Relaxed structures: P21/c La2Si2O7(011) on P4mm BaTiO3(110)

1 cell of La2Si2O7(011) on 4 of BaTiO3(110), with [100] along [1-10]; the film is strained by +3.7% and +2.3% in the plane and −2.4% along its normal. The learned potential PET-MAD placed the film on the substrate, for up to three pairs of terminations. DFT then relaxed up to 6 Å on each side of the interface, with the rest of the substrate held and the rest of the film rigid, and the same atoms of each slab alone.

The strained slab of P21/c La2Si2O7(011) alone (24 La, 84 O and 24 Si atoms), relaxed in r2SCAN+rVV10:
132
Lattice="0 5.6231 0 -16.1516 0 0 0 0 33.6" pbc="T T F"
La -5.982 2.487 6.729
O -14.105 0.736 6.833
O -6.283 4.762 6.914
O -13.735 3.579 7.148
O -8.043 2.046 7.175
O -0.975 3.55 7.422
La -11.915 1.968 7.557
O -4.531 0.941 7.823
Si -13.914 5.048 7.781
O -1.27 0.715 7.922
O -4.207 3.756 7.927
Si -5.164 5.079 8.036
La -15.494 2.126 8.151
O -10.078 3.405 8.303
Si -9.029 2.165 8.444
Si -0.843 4.853 8.363
O -10.028 0.877 8.594
O -15.325 4.974 8.703
O -12.661 5.531 8.69
La -2.893 2.233 9.153
O -12.416 2.753 9.596
O -5.744 5.041 9.583
O -1.558 4.364 9.732
O -8.084 2.294 9.776
La -10.913 4.905 10.146
O -1.04 1.651 10.718
O -14.626 2.052 10.695
O -3.73 0.681 10.878
Si -4.838 5.096 10.934
Si -13.003 2.278 11.01
O -4.026 3.69 11.207
Si -8.502 2.252 11.342
O -12.345 0.929 11.625
Si -15.945 1.997 11.67
O -9.552 3.484 11.698
O -9.298 0.884 11.771
La -1.748 5.008 11.88
O -12.723 3.511 12.034
O -7.199 2.569 12.246
O -5.768 5.498 12.195
O -16.084 3.368 12.53
O -15.871 0.759 12.754
La -4.883 2.114 12.951
La -7.845 4.901 13.079
La -10.955 2.185 13.416
La -13.918 4.978 13.544
O -2.933 0.714 13.741
O -2.721 3.728 13.959
O -11.602 4.532 14.246
O -13.035 1.602 14.299
O -6.075 3.582 14.461
La -0.904 2.089 14.618
O -9.503 0.586 14.727
O -9.258 3.601 14.822
Si -2.853 5.096 14.845
O -6.42 0.556 14.854
Si -10.301 4.843 15.153
O -14.805 3.39 15.251
Si -13.974 2.011 15.545
Si -5.774 4.817 15.488
O -15.027 0.766 15.685
O -1.51 5.461 15.673
O -4.184 5.037 15.78
La -7.74 2.15 16.239
O -10.709 4.857 16.723
O -1.053 2.74 16.782
O -6.557 4.328 16.817
O -13.057 2.204 16.874
La -16.018 4.911 17.356
O -3.423 2.021 17.819
O -8.734 0.673 17.911
O -6.097 1.603 17.916
Si -1.834 2.247 18.11
Si -9.791 5.053 18.052
O -8.962 3.675 18.348
Si -13.461 2.22 18.445
O -1.185 0.885 18.742
Si -4.757 1.969 18.75
O -14.506 3.461 18.776
O -14.258 0.854 18.874
La -6.708 4.979 18.982
O -1.532 3.481 19.137
O -12.159 2.539 19.349
O -10.728 5.468 19.297
O -4.893 3.338 19.633
O -4.68 0.729 19.857
La -9.843 2.085 20.054
La -12.805 4.871 20.182
La -15.915 2.155 20.519
La -2.727 4.948 20.647
O -7.894 0.684 20.844
O -7.681 3.698 21.062
O -0.41 4.502 21.349
O -1.843 1.572 21.401
O -11.036 3.552 21.564
La -5.865 2.06 21.721
O -14.463 0.556 21.829
O -14.218 3.571 21.925
Si -7.814 5.066 21.948
O -11.38 0.526 21.956
Si -15.258 4.814 22.259
O -3.613 3.353 22.383
Si -10.715 4.798 22.566
O -3.855 0.728 22.704
Si -2.78 1.96 22.657
O -6.445 5.382 22.724
O -9.128 5.023 22.876
La -12.805 2.182 23.45
O -15.65 4.784 23.83
O -11.401 4.335 23.949
O -1.898 2.04 24.023
O -5.993 2.578 23.992
La -4.786 4.821 24.378
O -8.462 2.055 24.836
O -13.688 0.573 25.006
O -11.12 1.641 25.055
Si -6.863 2.056 25.24
Si -14.695 4.916 25.157
O -13.659 3.672 25.32
Si -2.51 2.021 25.561
O -3.438 3.367 25.649
O -6.517 0.525 25.719
O -3.164 0.546 25.774
Si -9.765 2.053 25.832
La -11.763 5.092 25.965
O -6.685 3.138 26.447
O -15.718 5.046 26.397
O -9.825 3.527 26.544
O -1.382 2.333 26.675
La -1.631 4.624 26.794
O -9.589 0.813 26.903
La -7.929 4.866 27.024
